Relaxed surfaces of Ta2Se3 (P21/m)

Miller indices refer to the conventional cell with roughly a = 6.6 Å, b = 3.4 Å, c = 9.3 Å, beta = 104.5°. A slab's termination, or an adsorbate's site, needn't be the most stable one. Unless it was free, the lattice is the bulk crystal's, which may come from another functional.

A (10-1) slab (18 Se and 12 Ta atoms), relaxed in r2SCAN+rVV10:
30
Lattice="3.4046 0 0 0 9.9235 0 0 0 30.4006" pbc="T T F"
Se 0.851 0.634 7.44
Se 2.553 7.359 7.501
Se 2.553 3.655 7.889
Ta 0.851 5.521 8.393
Ta 0.851 8.681 9.153
Ta 2.553 1.259 9.277
Ta 2.553 4.461 10.404
Se 0.851 6.371 10.764
Se 2.553 9.293 10.947
Se 0.851 2.473 11.06
Se 2.553 4.561 13.344
Se 0.851 7.797 13.514
Se 2.553 0.731 13.843
Ta 0.851 2.609 14.142
Ta 0.851 5.826 15.07
Ta 2.553 8.348 15.331
Ta 2.553 1.641 16.258
Se 0.851 3.519 16.558
Se 2.553 6.377 16.887
Se 0.851 9.612 17.056
Se 2.553 1.777 19.341
Se 0.851 4.88 19.454
Se 2.553 7.803 19.637
Ta 0.851 9.713 19.997
Ta 0.851 2.991 21.123
Ta 2.553 5.493 21.247
Ta 2.553 8.653 22.008
Se 0.851 0.595 22.512
Se 0.851 6.815 22.9
Se 2.553 3.616 22.961

A (112) slab (30 Se and 20 Ta atoms), relaxed in r2SCAN+rVV10:
50
Lattice="7.3789 0 0 1.1486 11.4052 0 0 0 26.7339" pbc="T T F"
Se 3.313 5.337 7.168
Se 0.992 8.275 8.123
Se 7.223 0.696 8.5
Se 4.726 8.567 8.496
Se 3.333 0.642 8.596
Ta 3.131 3.265 8.552
Ta 2.51 10.148 8.847
Ta 6.822 10.13 8.941
Ta 4.569 5.838 9.264
Se 5.277 3.469 9.729
Se 1.05 3.797 9.739
Se 6.775 6.475 10.594
Ta 1.61 1.433 10.7
Ta 8.199 8.664 10.722
Se 2.957 6.837 10.923
Ta 3.2 4.176 11.123
Ta 5.157 8.37 11.238
Se 2.985 10.251 11.3
Se 6.535 10.558 11.365
Se 6.925 2.006 12.072
Se 3.568 1.785 12.18
Se 5.155 4.587 12.967
Ta 1.206 11.148 13.067
Ta 6.498 6.716 13.172
Se 1.469 4.899 13.263
Se 1.251 8.381 13.471
Ta 3.601 6.563 13.561
Ta 1.513 2.131 13.667
Se 4.944 8.692 13.767
Se 5.382 0.089 14.554
Se 3.173 11.274 14.662
Se 3.564 2.721 15.369
Se 7.113 3.029 15.434
Ta 4.941 4.909 15.496
Ta 6.899 9.104 15.611
Se 7.141 6.443 15.811
Ta 7.34 0.442 16.034
Ta 1.9 4.615 16.011
Se 3.324 6.804 16.14
Se 1.669 9.482 16.994
Se 4.821 9.81 17.005
Ta 5.529 7.441 17.469
Ta 3.276 3.149 17.793
Ta 7.589 3.131 17.887
Se 5.616 1.233 18.138
Se 1.727 1.178 18.234
Se 5.373 4.713 18.238
Ta 6.967 10.015 18.182
Se 1.728 5.004 18.611
Se 6.786 7.942 19.566

A (11-1) slab (24 Se and 16 Ta atoms), relaxed in r2SCAN+rVV10:
40
Lattice="7.3789 0 0 -3.5639 9.1609 0 0 0 26.5786" pbc="T T F"
Se 1.865 5.894 7.301
Se -1.955 5.666 7.659
Se 1.493 0.02 8.26
Se 5.182 0.176 8.62
Ta 3.454 7.556 8.563
Ta 3.459 4.754 8.995
Ta 0.381 4.866 9.128
Ta -0.162 1.292 9.64
Se 1.919 3.013 9.997
Se 5.714 3.413 10.074
Se 0.083 6.941 10.447
Se 4.031 6.453 10.781
Ta 2.255 8.499 11.046
Ta 1.763 5.206 11.497
Se 3.763 0.798 11.724
Se 0.491 0.552 11.915
Ta -1.107 5.342 12.076
Ta 5.835 2.002 12.48
Se 0.51 3.65 13.11
Se 4.175 4.035 13.106
Se 2.307 7.089 13.472
Se -1.407 7.473 13.469
Ta 0.646 9.122 14.098
Ta 0.21 5.782 14.502
Se 2.176 1.411 14.663
Se 6.282 1.165 14.855
Ta 4.718 5.918 15.081
Ta 4.227 2.625 15.533
Se 2.451 4.67 15.797
Se -0.981 4.183 16.132
Se 0.768 7.711 16.504
Se -2.817 8.111 16.582
Ta 2.829 0.671 16.938
Ta -1.279 6.257 17.451
Ta 3.022 6.37 17.584
Se 4.863 1.787 17.958
Ta 3.028 3.567 18.015
Se 1.173 1.942 18.318
Se 1.058 5.458 18.919
Se 4.616 5.23 19.278

A (013) slab (30 Se and 20 Ta atoms), relaxed in r2SCAN+rVV10:
50
Lattice="6.5466 0 0 -2.2465 13.5759 0 0 0 25.522" pbc="T T F"
Se 5.208 7.059 7.327
Se 2.804 11.486 7.305
Se 0.164 2.5 7.454
Ta 5.659 0.217 8.063
Ta -0.372 4.925 8.121
Se 1.94 5.673 8.535
Se -0.466 10.35 8.841
Se 3.681 1.393 8.861
Ta 0.473 7.711 8.946
Ta 1.105 12.465 8.984
Se 2.766 8.842 9.598
Ta 3.439 11.31 9.87
Se 4.686 4.478 10.043
Se -1.487 13.485 9.954
Ta 6.082 2.289 10.222
Ta 0.432 5.461 10.677
Se 1.722 3.183 10.983
Ta 0.984 9.981 11.134
Se -0.651 7.829 11.2
Se 1.646 12.425 11.412
Se 2.744 6.264 11.883
Ta 3.313 8.72 12.14
Se -1.664 10.936 12.176
Se 4.641 1.972 12.26
Ta 3.908 13.514 12.41
Ta 0.392 2.623 13.112
Se 1.906 0.589 13.262
Se -0.583 5.201 13.346
Ta 0.987 7.417 13.382
Se 1.556 9.873 13.639
Se 2.654 3.712 14.11
Se 4.951 8.308 14.322
Ta 3.316 6.157 14.388
Se 2.578 12.954 14.539
Ta 3.868 10.677 14.845
Ta 0.465 0.272 15.3
Se -0.386 11.66 15.479
Se 5.787 2.652 15.568
Ta 0.861 4.827 15.652
Se 1.534 7.295 15.924
Ta 3.195 3.673 16.538
Ta 3.827 8.426 16.576
Se 2.866 1.168 16.661
Se 4.766 5.787 16.681
Se 2.36 10.464 16.987
Ta 4.672 11.213 17.401
Ta 0.888 2.344 17.459
Se 6.382 0.062 18.068
Se 1.496 4.652 18.217
Se -0.908 9.078 18.195

A (113) slab (36 Se and 24 Ta atoms), relaxed in r2SCAN+rVV10 with the first 23 atoms held:
60
Lattice="7.3789 0 0 2.7194 13.4891 0 0 0 27.5744" pbc="T T F"
Ta 3.139 4.595 11.668
Se 3.02 7.319 11.756
Ta 8.05 9.158 11.99
Se 3.582 2.119 12.114
Se 6.939 2.403 12.174
Ta 5.19 8.854 12.298
Se 2.841 10.692 12.531
Ta 2.722 13.416 12.619
Se 6.461 11.007 12.832
Se 5.208 4.743 13.458
Ta 1.568 2.334 13.671
Se 1.449 5.058 13.759
Ta 6.479 6.896 13.992
Se 4.73 13.347 14.116
Se 5.368 0.142 14.176
Ta 3.619 6.593 14.3
Se 8.65 8.431 14.534
Ta 8.53 11.155 14.622
Se 4.891 8.746 14.835
Se 3.637 2.482 15.461
Ta 7.376 0.073 15.674
Se 7.257 2.797 15.761
Ta 4.908 4.635 15.995
Se 2.634 11.584 7.292
Se 6.338 11.89 7.678
Se 3.249 6.563 7.861
Se 7.248 1.755 8.313
Ta 4.175 13.29 8.34
Se 3.363 1.759 8.446
Ta 8.407 13.226 8.409
Ta 3.087 4.291 8.912
Se 8.398 9.28 9.437
Se 4.672 9.478 9.735
Ta 2.457 11.434 9.906
Ta 4.563 6.659 9.958
Se 5.245 4.257 10.101
Se 1.016 4.608 10.173
Ta 6.728 10.978 10.299
Ta 1.598 2.132 10.611
Se 4.551 12.94 10.749
Se 8.106 13.161 10.85
Se 6.765 7.023 11.402
Se 3.299 11.114 16.02
Se 6.506 11.303 16.232
Ta 2.003 4.258 16.432
Se 7.162 6.083 16.485
Ta 6.89 8.708 16.747
Se 3.302 6.443 16.907
Ta 8.665 11.537 17.346
Se 1.827 0.334 17.934
Se 5.683 0.529 17.924
Ta 3.296 2.415 17.929
Ta 7.743 2.343 18.112
Ta 5.556 6.679 18.331
Se 4.807 9.138 18.317
Se 8.989 9.148 18.327
Se 5.426 3.871 18.611
Se 1.814 4.162 19.057
Ta 6.866 8.733 19.509
Se 6.89 6.513 20.474

A (102) slab (24 Se and 16 Ta atoms), relaxed in r2SCAN+rVV10:
40
Lattice="3.4046 0 0 0 17.7564 0 0 0 27.3493" pbc="T T F"
Se 2.553 7.137 7.176
Se 0.851 1.554 7.325
Se 0.851 14.256 7.979
Ta 0.851 16.972 8.335
Ta 0.851 6.036 8.615
Se 0.851 10.697 9.113
Ta 2.553 12.612 9.157
Ta 2.553 1.282 9.256
Se 2.553 4.229 9.429
Se 2.553 16.625 10.149
Se 0.851 7.574 10.618
Se 0.851 1.99 11.317
Se 2.553 13.734 11.331
Ta 0.851 5.11 11.512
Ta 0.851 11.826 11.497
Ta 2.553 0.202 12.422
Ta 2.553 7.134 12.528
Se 2.553 10.043 12.659
Se 0.851 16.101 12.903
Se 2.553 4.699 13.35
Se 0.851 13.058 13.999
Se 2.553 1.655 14.447
Se 0.851 7.713 14.69
Ta 0.851 10.623 14.822
Ta 0.851 17.554 14.927
Ta 2.553 12.647 15.837
Ta 2.553 5.93 15.853
Se 0.851 4.022 16.018
Se 2.553 15.766 16.032
Se 2.553 10.182 16.731
Se 0.851 1.131 17.201
Se 0.851 13.527 17.92
Ta 0.851 16.475 18.094
Ta 0.851 5.145 18.192
Se 2.553 7.06 18.236
Ta 2.553 11.721 18.734
Ta 2.553 0.785 19.014
Se 2.553 3.5 19.371
Se 2.553 16.202 20.025
Se 0.851 10.619 20.174
